Relaxed structures from a DFT study of interstitial H near the interface of HfO2/SiO2 on Si0.75Ge0.25(001) strained to Si

They can include metastable forms and reference structures, such as a clean host or a free molecule. Learned potentials proposed many of the starting structures, and made any amorphous part.

A periodic cell (Ge22H5Hf33O130Si100, charge -1), relaxed in HSE06:
290
Lattice="10.8885 0 0 0 10.8885 0 1.0626 -0.3853 38.1647" pbc="T T T"
O 2.824 2.779 0.097
O 8.337 8.103 0.147
Si 9.472 9.263 0.238
Si 4.031 3.857 0.253
Si 1.937 7.089 0.321
Si 1.666 1.653 0.384
Si 7.474 1.812 0.534
Si 9.146 3.536 0.522
Si 7.272 6.913 0.452
Ge 3.02 10.799 1.399
Ge 5.581 8.149 1.532
Si 3.042 5.526 1.636
Si 0.235 8.178 1.563
Si 8.49 0.053 1.651
Ge 0.09 2.707 1.749
Si 5.641 2.772 1.655
Ge 8.359 5.354 1.794
Si 4.194 1.373 2.922
Si 1.564 9.624 2.931
Ge 6.938 9.63 2.922
Ge 1.519 4.226 2.988
Si 9.801 6.824 3.001
Si 4.312 6.845 3.078
Si 9.745 1.306 3.185
Si 6.89 4.105 3.151
Si 5.558 0.08 4.346
Si 2.885 8.246 4.338
Ge 8.343 8.195 4.328
Si 8.321 2.728 4.431
Ge 2.914 2.777 4.359
Si 0.189 5.531 4.448
Si 0.251 -0.032 4.46
Si 5.62 5.513 4.5
Si 6.945 1.374 5.737
Si 1.565 6.885 5.74
Si 9.71 9.548 5.75
Si 1.563 1.399 5.793
Si 4.231 4.147 5.783
Si 9.713 4.116 5.777
Si 7.013 6.857 5.819
Si 4.264 9.571 5.753
Ge 8.331 0.024 7.126
Si 2.944 0.069 7.148
Ge 5.588 2.741 7.124
Ge 11.042 8.169 7.143
Si 11.076 2.754 7.155
Ge 2.889 5.52 7.164
Si 8.387 5.497 7.16
Si 5.631 8.223 7.158
Si 9.712 1.393 8.516
Si 1.522 4.132 8.538
Ge 6.974 4.141 8.526
Si 4.297 6.852 8.545
Ge 1.543 9.592 8.521
Si 4.27 1.394 8.573
Si 9.705 6.822 8.585
Si 6.986 9.559 8.554
Si 11.012 0.024 9.896
Si 5.668 0.052 9.923
Ge 8.335 2.723 9.939
Si 2.926 2.817 9.887
Si 5.61 5.491 9.932
Si 11.075 5.471 9.939
Ge 2.936 8.206 9.947
Si 8.341 8.206 9.929
Si 1.53 1.418 11.115
Si 4.287 4.136 11.344
Si 9.682 4.136 11.273
Si 1.54 6.829 11.318
Si 6.965 6.85 11.271
Si 4.352 9.587 11.28
Si 9.675 9.565 11.338
Si 6.979 1.364 11.388
Ge 2.935 0.132 12.495
Ge 11.036 2.678 12.533
Si 5.636 2.752 12.749
Ge 8.312 5.498 12.679
Si 2.959 5.557 12.692
Ge 5.663 8.208 12.737
Si 11.072 8.201 12.67
Si 8.317 -0.005 12.785
Ge 1.546 4.092 13.873
Si 1.626 9.613 13.862
Si 9.748 1.334 14.056
Si 4.266 1.351 14.064
Si 6.965 4.12 14.144
Si 9.72 6.869 14.067
Si 4.223 6.925 14.181
Ge 7.019 9.537 14.338
Si 2.62 2.517 15.221
Si 10.889 5.224 15.214
Si 0.53 0.194 15.284
Si 8.686 2.983 15.306
Si 3.243 8.787 15.332
Si 5.831 5.771 15.442
Si 5.035 10.433 15.378
Si 8.236 7.847 15.623
O 1.547 1.394 15.728
O 9.786 4.118 15.781
O 7.046 6.767 15.888
H 0.753 5.827 16.334
O 3.046 3.304 16.579
O 8.151 2.218 16.653
O 11.181 10.268 16.699
H 5.266 -0.031 16.789
O 2.465 8.672 16.811
O 5.131 5.399 16.871
O 8.885 8.075 17.127
Si 1.268 9.383 17.662
Si 2.581 3.391 18.118
O 6.46 3.535 18.089
Si 7.856 2.72 18.157
O 1.063 3.993 18.241
O 10.039 5.928 18.186
Si 5.31 4.651 18.278
Si 9.785 7.516 18.36
O 11.212 8.273 18.367
O 9.218 3.485 18.64
O 2.661 1.921 18.759
O 3.818 4.227 18.785
Si 10.496 4.498 18.811
O 1.954 10.278 18.827
O 7.485 1.494 19.121
O 5.938 5.572 19.458
Si 2.053 0.761 19.681
O 9.021 7.762 19.8
O 11.438 1.259 20.061
O 6.66 10.078 20.146
Si 7.528 0.55 20.416
O 10.709 4.713 20.387
O 9.116 0.248 20.635
O 2.916 0.578 21.03
Si 6.377 5.187 20.969
Si 10.384 1.023 21.233
O 7.816 4.53 21.255
Si 9.194 7.985 21.397
Hf 5.996 8.794 21.465
O 5.271 4.165 21.605
O 6.374 6.657 21.674
O 7.056 1.215 21.802
O 3.241 5.762 21.843
O 10.354 8.938 21.802
Hf 9.707 4.457 21.998
O 4.153 8.226 22.049
O 10.03 2.407 22.076
O 9.31 6.568 22.237
O 7.847 8.555 22.213
O 2.852 3.147 22.343
O 1.558 7.708 22.327
Si 3.882 4.372 22.366
O 11.042 0.273 22.511
Si 3.017 7.191 22.546
O 5.414 10.253 22.75
Hf 3.135 1.033 22.939
O 11.275 4.797 23.323
Hf 0.7 9.234 23.311
Hf 7.575 6.63 23.499
O 2.598 9.959 23.455
Hf 6.579 0.843 23.695
O 4.887 1.927 23.747
O 1.587 1.814 23.89
O 3.837 4.603 24.019
O 6.47 5.003 23.996
Hf 10.438 1.537 24.13
O 8.853 4.86 24.118
O 8.407 1.975 24.175
O 3.351 7.213 24.217
O 5.88 7.602 24.223
Hf 4.445 9.194 24.306
Hf 1.844 3.824 24.351
O 11.463 7.823 24.838
Hf 10.424 6.026 24.904
O 10.646 10.605 24.911
O 8.728 7.431 24.956
O 6.228 10.148 25.065
O 3.719 0.315 25.248
Hf 7.497 3.601 25.19
Hf 5.044 5.91 25.166
O 11.009 3.054 25.434
O 1.378 5.477 25.626
O 6.575 1.67 25.696
Hf 4.538 2.171 25.886
O 2.718 2.996 26.061
O 5.583 3.996 26.099
Hf 2.16 7.306 26.188
O 3.714 8.762 26.204
O 6.703 6.252 26.501
O 3.756 6.015 26.679
O 8.616 9.755 26.696
O 9.791 5.986 26.779
Hf 6.83 -0.259 26.931
O 1.468 0.758 27.03
Hf 8.306 7.566 26.961
Hf 10.534 10.414 26.971
O 7.99 3.74 27.082
O 1.288 9.107 27.052
Hf 3.026 10.453 27.1
O 9.939 1.442 27.218
Hf 0.945 2.695 27.34
O 4.705 0.877 27.522
O 6.514 8.809 27.737
Hf 6.518 4.902 28.074
O 1.954 6.89 28.241
O 9.979 7.92 28.198
O 7.271 1.126 28.352
O 10.394 3.9 28.369
O 2.252 3.771 28.488
Hf 8.882 2.484 28.56
O 4.92 3.661 28.638
Hf 3.386 5.455 28.671
O 8.029 6.162 28.717
Hf 9.962 5.84 28.929
O 5.226 6.38 29.015
O 10.632 10.313 29.044
O 2.779 9.705 29.06
Hf 0.836 8.492 29.159
Hf 5.608 1.866 29.383
O 0.933 1.851 29.526
O 7.31 3.452 29.583
Hf 5.779 8.317 29.574
O 5.423 10.469 29.827
O 3.741 1.489 30.063
O 11.078 6.91 30.278
O 9.282 1.853 30.438
Hf 2.369 2.953 30.374
O 2.91 5.084 30.547
O 7.385 8.186 30.559
Hf 3.631 10.351 30.711
Hf 10.906 0.465 30.765
O 9.554 4.632 30.913
O 4.427 8.463 31.071
O 0.894 9.333 31.063
O 5.86 2.484 31.413
Hf 7.94 3.219 31.586
O 1.956 0.817 31.772
O 1.074 3.663 31.822
Si 10.593 4.466 32.13
Si 7.727 8.371 32.126
O 3.516 3.361 32.23
O 7.086 4.898 32.267
Hf 11.174 7.839 32.336
O 9.886 0.081 32.447
O 2.413 7.186 32.433
O 9.187 7.805 32.362
O 7.486 9.915 32.504
Hf 2.526 5.16 32.643
Si 4.837 2.575 32.688
O 7.81 1.668 32.787
O 11.253 5.78 32.779
O 6.525 7.556 32.943
O 3.223 9.811 32.867
O 4.261 1.085 33.021
Si 8.42 0.22 33.107
O 4.748 5.926 33.13
Si 2.752 0.444 33.168
O 9.784 3.535 33.218
Hf 4.067 7.922 33.156
Si 6.397 5.907 33.291
O 5.431 3.287 34.021
O 11.173 8.697 34.111
O 1.935 0.741 34.483
O 2.442 5.182 34.591
O 8.275 0.05 34.725
O 7.209 5.799 34.694
Si 10.006 3.389 34.893
O 3.41 7.583 34.988
O 11.522 2.828 35.234
O 8.793 2.482 35.408
O 9.68 4.883 35.381
O 9.259 7.431 35.417
O 3.492 2.494 35.481
Si 1.969 1.902 35.636
Si 5.111 2.764 35.559
Si 8.523 6.007 35.649
Si 2.433 6.424 35.628
Si 10.745 8.118 35.554
Si 7.809 1.223 35.737
O 6.201 1.541 35.657
O 11.817 6.958 35.877
O 5.441 3.756 36.801
H 5.871 7.459 36.751
O 10.805 9.186 36.796
O 1.893 1.21 37.08
O 2.822 5.854 37.092
O 8.117 0.784 37.24
O 7.982 5.861 37.159
H 5.673 9.76 37.176
H 10.627 3.618 37.35
Si 5.407 8.439 37.784
O 3.828 8.025 37.998

A periodic cell (Ge22H5Hf33O130Si100, charge -1), relaxed in HSE06:
290
Lattice="10.8885 0 0 0 10.8885 0 1.0626 -0.3853 38.1647" pbc="T T T"
O 2.831 2.692 0.062
O 8.338 8.118 0.147
Si 4.048 3.765 0.216
Si 9.506 9.241 0.236
Si 2.067 7.146 0.271
Si 4.039 9.463 0.305
Si 1.545 1.746 0.372
H 4.626 6.324 0.397
Si 7.175 7.015 0.429
Si 7.507 1.784 0.53
Si 9.125 3.562 0.538
Si 3.516 5.725 1.317
Si 0.262 8.092 1.539
Ge 2.789 0.075 1.611
Si 5.662 2.719 1.648
Si 8.552 0.048 1.657
Ge 8.255 5.393 1.749
Ge 5.586 8.254 1.661
Ge 0.09 2.844 1.831
Ge 1.678 4.407 2.882
Si 4.256 1.386 3.002
Si 9.789 6.763 2.987
Si 1.497 9.507 3.009
Ge 7.018 9.667 2.993
Si 9.785 1.322 3.175
Si 6.885 4.08 3.152
Si 4.367 6.849 3.16
Ge 2.861 2.802 4.329
Ge 8.383 8.165 4.347
Si 5.591 0.055 4.408
Si 8.333 2.712 4.434
Si 0.195 5.458 4.424
Si 2.886 8.183 4.398
Si 0.242 -0.036 4.488
Si 5.64 5.472 4.544
Si 1.585 1.387 5.8
Si 6.956 1.381 5.77
Si 4.225 4.103 5.786
Si 9.716 4.099 5.789
Si 1.519 6.836 5.755
Si 7.036 6.832 5.838
Si 4.267 9.541 5.782
Si 9.72 9.524 5.779
Ge 8.336 0.007 7.141
Si 2.951 0.053 7.164
Ge 5.588 2.732 7.151
Si 11.08 2.73 7.16
Ge 2.881 5.486 7.161
Si 8.399 5.473 7.182
Si 5.641 8.19 7.174
Ge 11.049 8.151 7.173
Si 9.72 1.373 8.527
Si 1.523 4.105 8.548
Ge 6.977 4.131 8.547
Si 4.294 6.82 8.546
Ge 1.552 9.576 8.539
Si 4.277 1.374 8.59
Si 9.708 6.802 8.607
Si 6.989 9.537 8.566
Si 5.673 0.03 9.935
Si 11.017 0.004 9.91
Ge 8.338 2.703 9.947
Si 2.928 2.796 9.899
Si 5.606 5.473 9.947
Si 8.342 8.186 9.944
Si 11.082 5.449 9.951
Ge 2.943 8.18 9.954
Si 1.533 1.398 11.127
Si 9.685 4.116 11.281
Si 1.546 6.808 11.328
Si 6.962 6.834 11.282
Si 4.355 9.564 11.287
Si 6.984 1.344 11.397
Si 4.287 4.115 11.356
Si 9.678 9.546 11.35
Ge 2.938 0.11 12.503
Ge 11.038 2.659 12.542
Si 2.961 5.538 12.703
Ge 8.313 5.479 12.682
Ge 5.664 8.192 12.748
Si 11.076 8.181 12.677
Si 8.32 -0.024 12.796
Si 5.639 2.732 12.756
Ge 1.546 4.074 13.881
Si 1.628 9.594 13.87
Si 4.269 1.33 14.071
Si 9.75 1.317 14.063
Si 6.965 4.104 14.147
Si 9.721 6.85 14.071
Si 4.223 6.909 14.188
Ge 7.018 9.521 14.347
Si 2.621 2.498 15.224
Si 10.89 5.208 15.219
Si 0.531 0.176 15.291
Si 8.687 2.97 15.307
Si 3.244 8.768 15.341
Si 5.832 5.755 15.443
Si 5.035 10.415 15.389
Si 8.234 7.829 15.623
O 1.55 1.375 15.736
O 9.787 4.102 15.788
O 7.048 6.747 15.894
H 0.755 5.813 16.337
O 3.047 3.29 16.579
O 8.146 2.205 16.652
O 11.18 10.25 16.704
H 5.266 -0.048 16.8
O 2.465 8.652 16.819
O 5.122 5.385 16.868
O 8.886 8.064 17.124
Si 1.267 9.365 17.666
Si 2.578 3.377 18.117
O 6.456 3.527 18.088
Si 7.851 2.709 18.153
O 1.058 3.976 18.239
O 10.033 5.912 18.18
Si 5.303 4.64 18.275
Si 9.782 7.501 18.356
O 11.211 8.255 18.372
O 9.213 3.47 18.641
O 2.66 1.906 18.755
O 3.812 4.215 18.786
Si 10.492 4.484 18.805
O 1.952 10.262 18.83
O 7.474 1.481 19.111
O 5.929 5.566 19.451
Si 2.049 0.749 19.677
O 9.011 7.747 19.793
O 11.433 1.252 20.05
O 6.655 10.066 20.134
Si 7.522 0.537 20.404
O 10.705 4.705 20.381
O 9.111 0.239 20.621
O 2.909 0.569 21.027
Si 6.368 5.179 20.962
Si 10.377 1.016 21.22
O 7.807 4.523 21.247
Si 9.185 7.976 21.388
Hf 5.987 8.785 21.454
O 5.262 4.156 21.596
O 6.364 6.649 21.666
O 7.052 1.204 21.789
O 3.232 5.754 21.831
O 10.343 8.933 21.788
Hf 9.698 4.449 21.988
O 4.143 8.22 22.039
O 10.02 2.399 22.063
O 9.302 6.561 22.23
O 7.838 8.547 22.203
O 2.839 3.141 22.333
O 1.547 7.7 22.313
Si 3.872 4.364 22.355
O 11.036 0.267 22.498
Si 3.006 7.184 22.533
O 5.404 10.248 22.734
Hf 3.124 1.026 22.935
O 11.264 4.794 23.311
Hf 0.689 9.227 23.297
O 2.587 9.949 23.445
Hf 7.566 6.623 23.488
Hf 6.568 0.839 23.68
O 4.88 1.926 23.731
O 1.574 1.81 23.881
O 3.827 4.596 24.008
O 6.459 4.998 23.984
Hf 10.426 1.533 24.115
O 8.842 4.854 24.108
O 8.395 1.972 24.161
O 3.34 7.205 24.204
O 5.87 7.597 24.21
Hf 1.832 3.82 24.338
Hf 4.436 9.186 24.288
O 11.452 7.817 24.823
Hf 10.414 6.021 24.893
O 8.719 7.428 24.944
O 10.63 10.599 24.893
O 6.216 10.144 25.047
O 3.707 0.317 25.225
Hf 7.486 3.596 25.176
Hf 5.033 5.905 25.152
O 10.995 3.053 25.42
O 1.367 5.473 25.616
O 6.564 1.665 25.683
Hf 4.527 2.173 25.867
O 2.706 2.993 26.049
O 5.573 3.993 26.087
Hf 2.15 7.303 26.173
O 3.702 8.762 26.187
O 6.692 6.25 26.487
O 3.746 6.012 26.666
O 8.602 9.751 26.68
O 9.778 5.982 26.767
Hf 6.819 -0.258 26.911
Hf 8.295 7.564 26.946
O 1.451 0.757 27.008
O 1.275 9.105 27.032
Hf 10.521 10.412 26.951
O 7.977 3.739 27.069
Hf 3.011 10.455 27.076
O 9.922 1.44 27.2
Hf 0.931 2.694 27.325
O 4.688 0.879 27.502
O 6.495 8.81 27.714
Hf 6.507 4.902 28.062
O 1.946 6.892 28.227
O 9.967 7.916 28.182
O 7.257 1.125 28.335
O 10.379 3.899 28.357
Hf 8.868 2.482 28.543
O 2.236 3.773 28.473
O 4.905 3.667 28.625
Hf 3.376 5.453 28.656
O 8.016 6.162 28.707
Hf 9.948 5.838 28.916
O 5.216 6.384 29.003
O 2.763 9.713 29.036
O 10.616 10.309 29.022
Hf 0.824 8.489 29.139
Hf 5.593 1.865 29.362
O 0.914 1.853 29.501
Hf 5.768 8.323 29.549
O 7.296 3.449 29.569
O 5.407 10.478 29.806
O 3.722 1.496 30.042
O 11.067 6.909 30.263
O 9.266 1.851 30.423
Hf 2.346 2.955 30.359
O 2.891 5.081 30.53
O 7.382 8.213 30.526
Hf 10.89 0.464 30.738
Hf 3.611 10.361 30.685
O 9.54 4.63 30.909
O 4.409 8.473 31.039
O 0.885 9.333 31.039
O 5.852 2.461 31.394
Hf 7.928 3.213 31.571
O 1.929 0.825 31.747
O 1.056 3.663 31.818
Si 10.577 4.474 32.129
Si 7.718 8.381 32.097
O 3.507 3.359 32.207
O 7.065 4.891 32.243
O 9.175 7.81 32.34
Hf 11.165 7.844 32.318
O 9.881 0.069 32.422
O 2.4 7.183 32.399
O 7.474 9.92 32.495
Hf 2.517 5.16 32.626
Si 4.819 2.558 32.66
O 7.815 1.667 32.782
O 11.242 5.787 32.773
O 3.186 9.808 32.837
O 6.505 7.56 32.894
O 4.23 1.073 32.99
Si 8.422 0.216 33.095
Si 2.717 0.44 33.143
O 4.732 5.927 33.096
Hf 4.057 7.928 33.109
O 9.759 3.564 33.227
Si 6.38 5.914 33.254
O 5.421 3.248 33.997
O 11.176 8.712 34.09
O 1.895 0.744 34.456
O 2.457 5.186 34.575
O 8.308 0.034 34.713
O 7.191 5.831 34.658
Si 9.971 3.407 34.901
O 3.409 7.606 34.941
O 11.499 2.851 35.218
O 8.773 2.475 35.404
O 9.619 4.887 35.423
O 9.263 7.449 35.382
O 3.478 2.457 35.46
Si 5.109 2.693 35.521
Si 10.754 8.122 35.531
O 6.192 1.46 35.601
Si 1.937 1.908 35.605
Si 8.487 6.05 35.633
Si 2.445 6.445 35.59
Si 7.811 1.197 35.724
O 11.817 6.948 35.829
O 5.473 3.653 36.767
O 10.835 9.168 36.791
O 1.828 1.232 37.061
O 2.866 5.923 37.055
O 7.877 6.008 37.12
O 8.112 0.774 37.235
H 5.796 9.695 37.308
H 10.645 3.595 37.361
O 3.922 8.095 37.898
